Relaxed structures from a DFT study of N at the Σ3 (111)[1-10] symmetric tilt grain boundary in fcc Rh

They can include metastable forms and reference structures, such as a clean host or a free molecule. Learned potentials proposed many of the starting structures, and made any amorphous part.

A periodic cell (1 N and 144 Rh atoms), relaxed in r2SCAN with the first 12 atoms held:
145
Lattice="8.0623 4.6548 0 -8.0623 4.6548 0 0 0 26.3366" pbc="T T T"
Rh -0.672 1.163 0
Rh 2.016 1.164 0
Rh -4.703 3.491 0
Rh -2.016 3.491 0
Rh 0.672 3.491 0
Rh 3.359 3.491 0
Rh 6.047 3.491 0
Rh -3.359 5.818 0
Rh -0.672 5.818 0
Rh 2.016 5.818 0
Rh 4.703 5.818 0
Rh 0.672 8.146 0
Rh 0.671 0.388 2.194
Rh -3.361 2.715 2.196
Rh -0.673 2.715 2.195
Rh 2.015 2.715 2.194
Rh 4.703 2.715 2.195
Rh -4.704 5.042 2.194
Rh -2.016 5.043 2.195
Rh 0.671 5.042 2.196
Rh 3.359 5.042 2.195
Rh 6.046 5.043 2.196
Rh -0.672 7.37 2.196
Rh 2.015 7.369 2.196
Rh -2.019 1.938 4.381
Rh 0.666 1.941 4.372
Rh 3.362 1.941 4.372
Rh -6.048 4.262 4.372
Rh -3.36 4.265 4.378
Rh -0.674 4.268 4.381
Rh 2.013 4.268 4.378
Rh 4.701 4.268 4.38
Rh 7.387 4.265 4.378
Rh -2.016 6.593 4.38
Rh 0.669 6.593 4.381
Rh 3.359 6.593 4.381
Rh 2.014 1.163 6.524
Rh -0.679 1.17 6.567
Rh -4.709 3.483 6.568
Rh -2.023 3.494 6.574
Rh 0.661 3.491 6.568
Rh 3.366 3.491 6.568
Rh 6.051 3.494 6.574
Rh -3.357 5.825 6.568
Rh -0.674 5.818 6.574
Rh 2.013 5.812 6.574
Rh 4.701 5.818 6.574
Rh 0.674 8.138 6.567
Rh 0.604 0.349 8.722
Rh 2.013 2.793 8.723
Rh -4.638 5.003 8.723
Rh -3.366 2.705 8.783
Rh -0.713 2.738 8.764
Rh 4.74 2.738 8.764
Rh 0.659 5.044 8.783
Rh 3.369 5.043 8.783
Rh -2.011 5.052 8.783
Rh 6.038 5.052 8.784
Rh 2.014 7.324 8.764
Rh -0.669 7.36 8.784
N 2.014 1.164 9.889
Rh -2.024 1.93 10.979
Rh 0.603 1.979 11.041
Rh 3.424 1.978 11.041
Rh -6.048 4.189 11.041
Rh -3.322 4.243 10.999
Rh 7.349 4.244 10.998
Rh -0.67 4.277 10.979
Rh 2.013 4.313 10.999
Rh 4.696 4.278 10.979
Rh -2.01 6.584 10.979
Rh 0.658 6.594 10.979
Rh 3.369 6.593 10.979
Rh -0.679 1.158 13.202
Rh 2.013 1.163 13.243
Rh -4.699 3.489 13.202
Rh -2.014 3.489 13.192
Rh 0.671 3.497 13.202
Rh 3.355 3.497 13.202
Rh 6.04 3.488 13.192
Rh -3.357 5.814 13.202
Rh -0.675 5.818 13.192
Rh 2.014 5.823 13.192
Rh 4.7 5.818 13.192
Rh 0.663 8.144 13.202
Rh -2.017 1.939 15.391
Rh 0.667 1.942 15.399
Rh 3.362 1.942 15.399
Rh -6.048 4.263 15.399
Rh -3.359 4.267 15.394
Rh -0.672 4.269 15.39
Rh 2.014 4.268 15.394
Rh 4.702 4.269 15.39
Rh 7.388 4.267 15.394
Rh -2.016 6.594 15.39
Rh 0.669 6.595 15.391
Rh 3.36 6.595 15.39
Rh 0.669 0.387 17.577
Rh -3.36 2.714 17.577
Rh -0.675 2.716 17.576
Rh 2.014 2.717 17.578
Rh 4.703 2.716 17.576
Rh -4.703 5.042 17.578
Rh -2.015 5.042 17.576
Rh 0.67 5.045 17.577
Rh 3.359 5.045 17.576
Rh 6.044 5.042 17.577
Rh -0.674 7.369 17.577
Rh 2.014 7.369 17.576
Rh -0.673 1.164 19.768
Rh 2.015 1.164 19.767
Rh -4.704 3.491 19.768
Rh -2.017 3.492 19.769
Rh 0.671 3.491 19.768
Rh 3.359 3.491 19.768
Rh 6.047 3.492 19.769
Rh -3.36 5.819 19.768
Rh -0.673 5.819 19.768
Rh 2.015 5.818 19.769
Rh 4.702 5.819 19.768
Rh 0.671 8.146 19.768
Rh -2.016 1.94 21.959
Rh 0.672 1.94 21.959
Rh 3.359 1.94 21.959
Rh -6.047 4.267 21.959
Rh -3.36 4.267 21.959
Rh -0.672 4.268 21.959
Rh 2.015 4.267 21.959
Rh 4.703 4.268 21.959
Rh 7.391 4.267 21.959
Rh -2.015 6.595 21.959
Rh 0.672 6.595 21.959
Rh 3.359 6.595 21.959
Rh 0.671 0.388 24.142
Rh -3.361 2.715 24.142
Rh -0.673 2.715 24.142
Rh 2.015 2.715 24.142
Rh 4.702 2.715 24.142
Rh -4.704 5.042 24.142
Rh -2.016 5.043 24.142
Rh 0.671 5.042 24.142
Rh 3.359 5.042 24.142
Rh 6.046 5.043 24.142
Rh -0.672 7.37 24.142
Rh 2.015 7.37 24.142

A periodic cell (1 N and 144 Rh atoms), relaxed in r2SCAN with the first 12 atoms held:
145
Lattice="8.0623 4.6548 0 -8.0623 4.6548 0 0 0 26.3366" pbc="T T T"
Rh -0.672 1.163 0
Rh 2.016 1.164 0
Rh -4.703 3.491 0
Rh -2.016 3.491 0
Rh 0.672 3.491 0
Rh 3.359 3.491 0
Rh 6.047 3.491 0
Rh -3.359 5.818 0
Rh -0.672 5.818 0
Rh 2.016 5.818 0
Rh 4.703 5.818 0
Rh 0.672 8.146 0
Rh 0.671 0.388 2.192
Rh -3.361 2.715 2.194
Rh -0.673 2.715 2.194
Rh 2.016 2.715 2.194
Rh 4.702 2.715 2.195
Rh -4.704 5.043 2.194
Rh -2.017 5.042 2.195
Rh 0.671 5.042 2.194
Rh 3.358 5.042 2.195
Rh 6.046 5.043 2.194
Rh -0.672 7.369 2.194
Rh 2.014 7.369 2.194
Rh -2.019 1.939 4.377
Rh 0.669 1.938 4.375
Rh 3.358 1.939 4.377
Rh -6.049 4.266 4.375
Rh -3.362 4.266 4.376
Rh -0.675 4.265 4.376
Rh 2.014 4.265 4.376
Rh 4.702 4.267 4.377
Rh 7.388 4.266 4.375
Rh -2.016 6.593 4.377
Rh 0.67 6.592 4.377
Rh 3.356 6.593 4.376
Rh -0.678 1.165 6.562
Rh 2.018 1.166 6.561
Rh -4.704 3.489 6.566
Rh -2.018 3.492 6.57
Rh 0.669 3.492 6.566
Rh 3.356 3.491 6.57
Rh 6.043 3.489 6.566
Rh -3.361 5.816 6.57
Rh -0.676 5.817 6.57
Rh 2.014 5.817 6.57
Rh 4.699 5.816 6.57
Rh 0.669 8.14 6.562
Rh 0.669 0.387 8.713
Rh -3.369 2.718 8.762
Rh -0.685 2.716 8.755
Rh 2.024 2.715 8.755
Rh 4.708 2.719 8.761
Rh -2.019 5.042 8.761
Rh 0.669 5.034 8.762
Rh 3.357 5.041 8.761
Rh -4.7 5.051 8.755
Rh 6.038 5.051 8.756
Rh -0.67 7.36 8.756
Rh 2.009 7.359 8.755
Rh -2.058 1.96 10.948
Rh 0.667 2.019 10.899
Rh 3.394 1.96 10.947
Rh -5.981 4.224 10.899
Rh 7.318 4.226 10.9
Rh 0.668 6.548 10.948
Rh -3.355 4.274 10.962
Rh -0.689 4.268 10.963
Rh 2.023 4.268 10.962
Rh 4.69 4.274 10.962
Rh -2.016 6.58 10.962
Rh 3.352 6.58 10.963
N 0.671 0.388 12.045
Rh -0.744 1.199 13.225
Rh 2.078 1.2 13.225
Rh -4.674 3.469 13.191
Rh -2.015 3.494 13.181
Rh 0.667 3.528 13.191
Rh 3.349 3.495 13.181
Rh 6.008 3.469 13.191
Rh -3.361 5.809 13.181
Rh -0.685 5.818 13.181
Rh 2.018 5.818 13.181
Rh 4.696 5.808 13.181
Rh 0.666 8.066 13.225
Rh -2.029 1.945 15.407
Rh 0.67 1.947 15.412
Rh 3.367 1.944 15.408
Rh -6.042 4.262 15.412
Rh -3.361 4.269 15.391
Rh -0.677 4.266 15.391
Rh 2.016 4.266 15.391
Rh 4.7 4.268 15.391
Rh 7.381 4.262 15.413
Rh -2.016 6.592 15.391
Rh 0.669 6.581 15.407
Rh 3.355 6.591 15.391
Rh 0.669 0.387 17.581
Rh -3.369 2.718 17.587
Rh -0.678 2.715 17.577
Rh 2.016 2.715 17.578
Rh 4.707 2.718 17.586
Rh -4.703 5.044 17.578
Rh -2.018 5.041 17.577
Rh 0.669 5.034 17.587
Rh 3.357 5.041 17.577
Rh 6.042 5.044 17.578
Rh -0.674 7.366 17.578
Rh 2.012 7.366 17.577
Rh -0.674 1.163 19.769
Rh 2.014 1.163 19.769
Rh -4.705 3.49 19.769
Rh -2.017 3.491 19.771
Rh 0.67 3.49 19.769
Rh 3.357 3.49 19.771
Rh 6.045 3.49 19.769
Rh -3.361 5.817 19.771
Rh -0.674 5.817 19.771
Rh 2.014 5.817 19.771
Rh 4.701 5.818 19.771
Rh 0.67 8.145 19.769
Rh -2.017 1.939 21.961
Rh 0.671 1.939 21.959
Rh 3.359 1.939 21.961
Rh -6.048 4.267 21.959
Rh -3.36 4.267 21.961
Rh -0.673 4.266 21.961
Rh 2.015 4.266 21.961
Rh 4.703 4.267 21.961
Rh 7.39 4.266 21.959
Rh -2.016 6.594 21.961
Rh 0.671 6.593 21.961
Rh 3.358 6.594 21.961
Rh 0.671 0.387 24.144
Rh -3.361 2.715 24.143
Rh -0.673 2.714 24.142
Rh 2.014 2.714 24.142
Rh 4.702 2.715 24.143
Rh -4.705 5.042 24.142
Rh -2.017 5.042 24.143
Rh 0.671 5.042 24.143
Rh 3.358 5.042 24.143
Rh 6.046 5.042 24.142
Rh -0.673 7.369 24.142
Rh 2.014 7.37 24.142

A periodic cell (1 N and 144 Rh atoms), relaxed in r2SCAN with the first 12 atoms held:
145
Lattice="8.0623 4.6548 0 -8.0623 4.6548 0 0 0 26.3366" pbc="T T T"
Rh -0.672 1.163 0
Rh 2.016 1.164 0
Rh -4.703 3.491 0
Rh -2.016 3.491 0
Rh 0.672 3.491 0
Rh 3.359 3.491 0
Rh 6.047 3.491 0
Rh -3.359 5.818 0
Rh -0.672 5.818 0
Rh 2.016 5.818 0
Rh 4.703 5.818 0
Rh 0.672 8.146 0
Rh 0.671 0.39 2.191
Rh -3.361 2.715 2.192
Rh -0.674 2.717 2.192
Rh 2.014 2.716 2.191
Rh 4.702 2.716 2.191
Rh -4.705 5.044 2.191
Rh -2.018 5.044 2.192
Rh 0.669 5.044 2.192
Rh 3.358 5.043 2.192
Rh 6.046 5.044 2.192
Rh -0.672 7.372 2.192
Rh 2.014 7.37 2.192
Rh -2.019 1.942 4.375
Rh 0.667 1.942 4.372
Rh 3.356 1.941 4.37
Rh -6.05 4.267 4.372
Rh -3.363 4.267 4.372
Rh -0.68 4.271 4.37
Rh 2.011 4.269 4.372
Rh 4.701 4.269 4.372
Rh 7.392 4.271 4.371
Rh -2.018 6.597 4.372
Rh 0.669 6.596 4.375
Rh 3.356 6.591 4.37
Rh 6.053 3.5 6.549
Rh -0.676 1.167 6.569
Rh 2.008 1.165 6.554
Rh -4.708 3.482 6.55
Rh -2.02 3.494 6.569
Rh 0.657 3.5 6.55
Rh 3.355 3.498 6.554
Rh -3.36 5.819 6.554
Rh -0.676 5.821 6.569
Rh 2.011 5.821 6.569
Rh 4.699 5.821 6.569
Rh 0.668 8.149 6.569
Rh 1.976 2.739 8.706
Rh 4.733 2.739 8.706
Rh -4.708 5.007 8.706
Rh 0.672 0.394 8.769
Rh -3.363 2.712 8.761
Rh -0.684 2.721 8.762
Rh -2.026 5.049 8.77
Rh 3.355 5.04 8.77
Rh 0.661 5.05 8.761
Rh 6.048 5.051 8.761
Rh -0.67 7.377 8.761
Rh 2.009 7.366 8.762
Rh 3.354 1.943 10.695
Rh -2.022 1.943 10.957
Rh 0.654 1.949 10.952
Rh -6.054 4.257 10.952
Rh -3.364 4.257 10.952
Rh -0.681 4.271 10.961
Rh 1.999 4.278 10.952
Rh 4.708 4.279 10.951
Rh 7.388 4.272 10.961
Rh -2.009 6.603 10.951
Rh 0.666 6.597 10.957
Rh 3.353 6.594 10.961
N 3.349 1.941 12.535
Rh -0.712 1.165 13.174
Rh -4.712 3.477 13.175
Rh -2.007 3.468 13.174
Rh 0.649 3.502 13.175
Rh 6.054 3.503 13.177
Rh -0.647 5.82 13.173
Rh 1.993 5.849 13.174
Rh 4.71 5.85 13.173
Rh 0.646 8.121 13.174
Rh 1.871 1.087 13.28
Rh 3.353 3.649 13.281
Rh -3.232 5.745 13.281
Rh -2.021 1.944 15.401
Rh 3.354 1.944 15.45
Rh 0.65 1.956 15.421
Rh -6.05 4.25 15.421
Rh -3.368 4.25 15.421
Rh -0.682 4.274 15.394
Rh 1.99 4.279 15.421
Rh 4.717 4.279 15.42
Rh 7.39 4.274 15.394
Rh -2.005 6.611 15.419
Rh 0.666 6.599 15.401
Rh 3.354 6.593 15.394
Rh 0.665 0.391 17.588
Rh -3.364 2.714 17.588
Rh -0.682 2.721 17.588
Rh 2.006 2.721 17.592
Rh 4.702 2.721 17.592
Rh -4.709 5.042 17.592
Rh -2.02 5.045 17.588
Rh 0.662 5.049 17.588
Rh 3.354 5.048 17.588
Rh 6.045 5.049 17.588
Rh -0.673 7.376 17.588
Rh 2.01 7.369 17.588
Rh -0.676 1.168 19.778
Rh 2.011 1.167 19.776
Rh -4.708 3.493 19.777
Rh -2.021 3.494 19.778
Rh 0.666 3.495 19.777
Rh 3.355 3.495 19.776
Rh 6.043 3.494 19.776
Rh -3.363 5.821 19.776
Rh -0.677 5.822 19.778
Rh 2.011 5.82 19.778
Rh 4.699 5.821 19.778
Rh 0.669 8.149 19.778
Rh -2.018 1.942 21.966
Rh 0.669 1.943 21.965
Rh 3.356 1.942 21.964
Rh -6.049 4.269 21.965
Rh -3.363 4.269 21.965
Rh -0.676 4.27 21.966
Rh 2.012 4.269 21.965
Rh 4.701 4.269 21.965
Rh 7.389 4.27 21.966
Rh -2.018 6.598 21.965
Rh 0.669 6.597 21.966
Rh 3.357 6.595 21.966
Rh 0.67 0.389 24.145
Rh -3.362 2.716 24.145
Rh -0.675 2.716 24.145
Rh 2.013 2.716 24.145
Rh 4.701 2.716 24.145
Rh -4.705 5.044 24.145
Rh -2.018 5.044 24.145
Rh 0.669 5.044 24.145
Rh 3.357 5.043 24.145
Rh 6.045 5.043 24.145
Rh -0.674 7.371 24.145
Rh 2.013 7.371 24.145

A periodic cell (1 N and 144 Rh atoms), relaxed in r2SCAN with the first 12 atoms held:
145
Lattice="8.0623 4.6548 0 -8.0623 4.6548 0 0 0 26.3366" pbc="T T T"
Rh -0.672 1.163 0
Rh 2.016 1.164 0
Rh -4.703 3.491 0
Rh -2.016 3.491 0
Rh 0.672 3.491 0
Rh 3.359 3.491 0
Rh 6.047 3.491 0
Rh -3.359 5.818 0
Rh -0.672 5.818 0
Rh 2.016 5.818 0
Rh 4.703 5.818 0
Rh 0.672 8.146 0
Rh 0.67 0.388 2.192
Rh -3.365 2.717 2.191
Rh -0.675 2.716 2.193
Rh 2.015 2.715 2.194
Rh 4.705 2.717 2.192
Rh -4.704 5.044 2.194
Rh -2.018 5.043 2.197
Rh 0.67 5.039 2.191
Rh 3.357 5.043 2.197
Rh 6.044 5.044 2.194
Rh -0.673 7.369 2.193
Rh 2.014 7.369 2.194
Rh -2.028 1.945 4.367
Rh 0.668 1.944 4.37
Rh 3.365 1.945 4.366
Rh -6.047 4.266 4.37
Rh -3.363 4.268 4.381
Rh -0.676 4.268 4.381
Rh 2.012 4.267 4.381
Rh 4.699 4.268 4.381
Rh 7.384 4.266 4.369
Rh -2.019 6.594 4.381
Rh 0.668 6.585 4.367
Rh 3.356 6.595 4.381
Rh -0.702 1.18 6.531
Rh 2.037 1.18 6.532
Rh 0.667 8.117 6.531
Rh -4.711 3.494 6.579
Rh -2.024 3.495 6.574
Rh 0.667 3.489 6.579
Rh 3.359 3.495 6.575
Rh 6.045 3.493 6.579
Rh -3.359 5.821 6.575
Rh -0.678 5.815 6.575
Rh 2.012 5.814 6.574
Rh 4.694 5.82 6.575
Rh 0.667 0.389 8.549
Rh -3.366 2.718 8.78
Rh -0.691 2.73 8.77
Rh 2.025 2.73 8.769
Rh 4.7 2.718 8.78
Rh -4.689 5.05 8.769
Rh -2.021 5.044 8.783
Rh 0.667 5.042 8.78
Rh 3.354 5.044 8.783
Rh 6.023 5.05 8.77
Rh -0.681 7.353 8.77
Rh 2.015 7.353 8.77
N 0.666 0.39 10.404
Rh -2.035 1.948 10.978
Rh 3.365 1.948 10.978
Rh -3.33 4.259 10.981
Rh -0.69 4.304 10.982
Rh 2.019 4.304 10.981
Rh 4.66 4.259 10.982
Rh -2.048 6.569 10.982
Rh 0.665 6.58 10.978
Rh 3.378 6.568 10.981
Rh 0.664 2.132 11.061
Rh -5.888 4.171 11.06
Rh 7.219 4.173 11.061
Rh -0.685 1.167 13.222
Rh 2.013 1.167 13.221
Rh -4.682 3.476 13.232
Rh -2.013 3.491 13.196
Rh 0.665 3.526 13.232
Rh 3.341 3.491 13.196
Rh 6.01 3.475 13.231
Rh -3.373 5.811 13.196
Rh -0.684 5.828 13.196
Rh 2.012 5.828 13.196
Rh 4.701 5.811 13.196
Rh 0.663 8.141 13.222
Rh -2.022 1.942 15.399
Rh 0.667 1.945 15.402
Rh 3.355 1.942 15.399
Rh -6.049 4.268 15.402
Rh -3.36 4.271 15.405
Rh -0.681 4.272 15.407
Rh 2.014 4.273 15.405
Rh 4.694 4.271 15.406
Rh 7.382 4.268 15.402
Rh -2.022 6.593 15.406
Rh 0.666 6.596 15.399
Rh 3.355 6.592 15.407
Rh 0.666 0.39 17.581
Rh -3.363 2.716 17.582
Rh -0.678 2.718 17.583
Rh 2.01 2.718 17.583
Rh 4.695 2.716 17.582
Rh -4.708 5.044 17.583
Rh -2.021 5.044 17.587
Rh 0.666 5.047 17.582
Rh 3.353 5.044 17.587
Rh 6.04 5.044 17.583
Rh -0.678 7.371 17.583
Rh 2.011 7.371 17.583
Rh -0.676 1.165 19.772
Rh 2.011 1.165 19.771
Rh -4.708 3.493 19.773
Rh -2.02 3.492 19.774
Rh 0.667 3.492 19.773
Rh 3.355 3.492 19.774
Rh 6.043 3.493 19.774
Rh -3.364 5.82 19.774
Rh -0.675 5.82 19.774
Rh 2.011 5.82 19.774
Rh 4.699 5.821 19.774
Rh 0.668 8.148 19.772
Rh -2.018 1.941 21.963
Rh 0.669 1.941 21.963
Rh 3.357 1.941 21.963
Rh -6.049 4.268 21.963
Rh -3.362 4.268 21.963
Rh -0.674 4.268 21.963
Rh 2.013 4.269 21.963
Rh 4.7 4.268 21.963
Rh 7.388 4.268 21.963
Rh -2.018 6.596 21.963
Rh 0.669 6.596 21.963
Rh 3.357 6.596 21.963
Rh 0.67 0.388 24.142
Rh -3.362 2.716 24.143
Rh -0.674 2.716 24.144
Rh 2.013 2.715 24.143
Rh 4.701 2.716 24.144
Rh -4.705 5.043 24.143
Rh -2.018 5.043 24.143
Rh 0.67 5.043 24.143
Rh 3.357 5.043 24.143
Rh 6.045 5.043 24.144
Rh -0.674 7.371 24.144
Rh 2.013 7.37 24.144

A periodic cell (1 N and 144 Rh atoms), relaxed in r2SCAN with the first 12 atoms held:
145
Lattice="8.0623 4.6548 0 -8.0623 4.6548 0 0 0 26.3366" pbc="T T T"
Rh -0.672 1.163 0
Rh 2.016 1.164 0
Rh -4.703 3.491 0
Rh -2.016 3.491 0
Rh 0.672 3.491 0
Rh 3.359 3.491 0
Rh 6.047 3.491 0
Rh -3.359 5.818 0
Rh -0.672 5.818 0
Rh 2.016 5.818 0
Rh 4.703 5.818 0
Rh 0.672 8.146 0
Rh 0.67 0.388 2.192
Rh -3.362 2.715 2.193
Rh -0.674 2.716 2.193
Rh 2.014 2.715 2.192
Rh 4.702 2.716 2.194
Rh -4.705 5.043 2.192
Rh -2.017 5.044 2.194
Rh 0.67 5.043 2.193
Rh 3.358 5.043 2.194
Rh 6.045 5.043 2.193
Rh -0.673 7.37 2.193
Rh 2.014 7.369 2.193
Rh -2.02 1.94 4.376
Rh 0.669 1.94 4.373
Rh 3.356 1.94 4.373
Rh -6.05 4.268 4.373
Rh -3.365 4.269 4.373
Rh -0.675 4.268 4.376
Rh 2.012 4.265 4.373
Rh 4.7 4.268 4.376
Rh 7.39 4.269 4.373
Rh -2.018 6.595 4.376
Rh 0.668 6.594 4.376
Rh 3.357 6.595 4.376
Rh -0.679 1.168 6.563
Rh 2.012 1.165 6.565
Rh -4.709 3.488 6.564
Rh -2.029 3.497 6.558
Rh 0.663 3.493 6.564
Rh 3.36 3.493 6.563
Rh 6.053 3.498 6.558
Rh -3.361 5.823 6.563
Rh -0.676 5.819 6.571
Rh 2.011 5.809 6.558
Rh 4.698 5.82 6.571
Rh 0.669 8.143 6.563
Rh 0.664 0.388 8.741
Rh -0.705 2.733 8.729
Rh 2.011 2.72 8.742
Rh 4.727 2.733 8.729
Rh -4.705 5.042 8.742
Rh 2.01 7.339 8.729
Rh -3.374 2.72 8.766
Rh 0.665 5.034 8.766
Rh 3.358 5.034 8.766
Rh -2.028 5.052 8.766
Rh 6.049 5.052 8.766
Rh -0.667 7.374 8.766
Rh 0.5 2.037 10.894
Rh 3.519 2.036 10.893
Rh -6.052 4.076 10.894
Rh -2.058 1.951 10.965
Rh -3.355 4.262 10.97
Rh -0.704 4.294 10.965
Rh 2.009 4.281 10.97
Rh 4.723 4.295 10.964
Rh 7.374 4.262 10.97
Rh -1.986 6.605 10.964
Rh 0.656 6.559 10.965
Rh 3.363 6.56 10.965
N 2.009 1.165 11.549
Rh -0.692 1.163 13.193
Rh -4.703 3.482 13.194
Rh -2.026 3.494 13.183
Rh 0.659 3.504 13.194
Rh 3.357 3.503 13.193
Rh 6.041 3.494 13.183
Rh -3.355 5.819 13.193
Rh -0.679 5.819 13.178
Rh 2.008 5.817 13.183
Rh 4.695 5.82 13.178
Rh 0.656 8.137 13.193
Rh 2.009 1.166 13.413
Rh -2.025 1.943 15.393
Rh 0.639 1.958 15.438
Rh 3.382 1.959 15.438
Rh -6.052 4.238 15.438
Rh -3.366 4.27 15.392
Rh -0.679 4.273 15.393
Rh 2.01 4.268 15.392
Rh 4.701 4.273 15.393
Rh 7.387 4.271 15.392
Rh -2.016 6.598 15.393
Rh 0.665 6.594 15.393
Rh 3.356 6.593 15.393
Rh 0.663 0.388 17.588
Rh -3.365 2.717 17.578
Rh -0.688 2.723 17.594
Rh 2.01 2.721 17.588
Rh 4.707 2.723 17.594
Rh -4.705 5.043 17.588
Rh -2.021 5.046 17.578
Rh 0.666 5.045 17.578
Rh 3.355 5.045 17.578
Rh 6.041 5.045 17.578
Rh -0.677 7.371 17.578
Rh 2.01 7.36 17.594
Rh -0.677 1.167 19.774
Rh 2.011 1.166 19.774
Rh -4.708 3.492 19.773
Rh -2.023 3.495 19.776
Rh 0.667 3.493 19.773
Rh 3.356 3.493 19.774
Rh 6.046 3.495 19.776
Rh -3.363 5.821 19.774
Rh -0.676 5.82 19.771
Rh 2.012 5.817 19.776
Rh 4.699 5.82 19.771
Rh 0.668 8.146 19.774
Rh -2.019 1.942 21.963
Rh 0.669 1.942 21.963
Rh 3.357 1.942 21.963
Rh -6.049 4.268 21.963
Rh -3.362 4.269 21.964
Rh -0.675 4.269 21.963
Rh 2.013 4.268 21.964
Rh 4.701 4.269 21.963
Rh 7.389 4.269 21.964
Rh -2.017 6.597 21.963
Rh 0.669 6.595 21.963
Rh 3.357 6.595 21.963
Rh 0.67 0.389 24.144
Rh -3.362 2.716 24.144
Rh -0.674 2.716 24.144
Rh 2.013 2.716 24.143
Rh 4.701 2.716 24.144
Rh -4.706 5.043 24.144
Rh -2.018 5.043 24.144
Rh 0.669 5.043 24.144
Rh 3.357 5.043 24.144
Rh 6.045 5.043 24.144
Rh -0.674 7.37 24.144
Rh 2.013 7.37 24.144

A periodic cell (1 N and 143 Rh atoms), relaxed in r2SCAN with the first 12 atoms held:
144
Lattice="8.0623 4.6548 0 -8.0623 4.6548 0 0 0 26.3366" pbc="T T T"
Rh -0.672 1.163 0
Rh 2.016 1.164 0
Rh -4.703 3.491 0
Rh -2.016 3.491 0
Rh 0.672 3.491 0
Rh 3.359 3.491 0
Rh 6.047 3.491 0
Rh -3.359 5.818 0
Rh -0.672 5.818 0
Rh 2.016 5.818 0
Rh 4.703 5.818 0
Rh 0.672 8.146 0
Rh 0.671 0.387 2.199
Rh -3.361 2.714 2.199
Rh -0.674 2.715 2.199
Rh 2.014 2.714 2.199
Rh 4.701 2.714 2.198
Rh -4.706 5.041 2.199
Rh -2.018 5.042 2.198
Rh 0.671 5.042 2.201
Rh 3.358 5.041 2.199
Rh 6.046 5.043 2.201
Rh -0.674 7.369 2.2
Rh 2.015 7.37 2.199
Rh -2.019 1.938 4.39
Rh 0.666 1.936 4.386
Rh 3.352 1.938 4.378
Rh -6.057 4.261 4.393
Rh -3.364 4.261 4.378
Rh -0.674 4.264 4.385
Rh 2.013 4.265 4.39
Rh 4.7 4.266 4.385
Rh 7.386 4.267 4.387
Rh -2.014 6.595 4.381
Rh 0.669 6.59 4.387
Rh 3.353 6.591 4.386
Rh -3.359 5.818 6.534
Rh -0.676 1.159 6.583
Rh 2.012 1.172 6.578
Rh -4.698 3.484 6.578
Rh -2.025 3.483 6.576
Rh 0.661 3.494 6.583
Rh 3.347 3.487 6.576
Rh -0.677 5.821 6.584
Rh 2.01 5.817 6.583
Rh 4.7 5.807 6.583
Rh -2.016 8.141 6.584
Rh 0.674 8.147 6.583
Rh -4.755 5.013 8.747
Rh 0.662 0.392 8.794
Rh -3.36 2.668 8.771
Rh -0.684 2.712 8.791
Rh 1.974 2.739 8.771
Rh 4.728 2.784 8.766
Rh -1.944 5.029 8.766
Rh 3.351 5.034 8.791
Rh 6.062 5.037 8.802
Rh 0.674 5.059 8.802
Rh -0.648 7.384 8.79
Rh 2.015 7.36 8.794
N -3.373 5.811 9.879
Rh -2.026 1.934 10.981
Rh 0.656 1.921 10.976
Rh 3.341 1.979 11.044
Rh -6.104 4.234 10.996
Rh -3.334 4.232 11.044
Rh -0.657 4.274 11.004
Rh 2.006 4.261 10.981
Rh 4.716 4.276 11.004
Rh 0.608 6.58 10.982
Rh 3.335 6.59 10.976
Rh -0.716 8.873 10.982
Rh -0.707 5.827 13.148
Rh -2.026 8.111 13.148
Rh -0.687 1.153 13.179
Rh -4.717 3.49 13.182
Rh -2.013 3.488 13.187
Rh 0.669 3.489 13.181
Rh 3.357 3.495 13.187
Rh -6.055 5.807 13.182
Rh -3.349 5.825 13.209
Rh 1.999 5.81 13.179
Rh 4.7 5.817 13.181
Rh 0.648 8.132 13.172
Rh -2.019 1.937 15.377
Rh 0.667 1.934 15.375
Rh 3.353 1.937 15.383
Rh -6.053 4.264 15.378
Rh -3.365 4.262 15.383
Rh -0.673 4.268 15.376
Rh 2.012 4.265 15.377
Rh 4.703 4.266 15.376
Rh 7.383 4.263 15.372
Rh -2.017 6.593 15.357
Rh 0.665 6.59 15.372
Rh 3.352 6.593 15.375
Rh 0.663 0.383 17.56
Rh -3.365 2.713 17.559
Rh -0.676 2.714 17.559
Rh 2.011 2.712 17.559
Rh -4.709 5.039 17.566
Rh -2.019 5.041 17.563
Rh 0.667 5.04 17.565
Rh 3.356 5.04 17.559
Rh 6.042 5.04 17.565
Rh -3.362 7.367 17.563
Rh -0.679 7.366 17.561
Rh 2.007 7.365 17.56
Rh -0.677 1.162 19.756
Rh 2.01 1.161 19.756
Rh -4.708 3.488 19.756
Rh -2.021 3.489 19.756
Rh 0.667 3.489 19.757
Rh 3.355 3.488 19.756
Rh 6.042 3.488 19.758
Rh -3.364 5.816 19.758
Rh -0.677 5.816 19.758
Rh 2.012 5.815 19.756
Rh 4.699 5.816 19.757
Rh 0.668 8.143 19.757
Rh -2.018 1.938 21.95
Rh 2.013 4.265 21.95
Rh 0.669 1.938 21.95
Rh 3.356 1.938 21.952
Rh -6.05 4.265 21.95
Rh -3.362 4.265 21.952
Rh -0.675 4.265 21.953
Rh 4.7 4.265 21.953
Rh 7.388 4.265 21.952
Rh -2.018 6.593 21.952
Rh 0.669 6.593 21.952
Rh 3.357 6.593 21.95
Rh 0.67 0.387 24.137
Rh -3.361 2.714 24.137
Rh -0.674 2.714 24.137
Rh 2.014 2.714 24.137
Rh 4.701 2.714 24.138
Rh -4.705 5.042 24.138
Rh -2.018 5.042 24.138
Rh 0.67 5.042 24.138
Rh 3.357 5.041 24.137
Rh 6.045 5.042 24.138
Rh -0.673 7.369 24.138
Rh 2.014 7.369 24.137
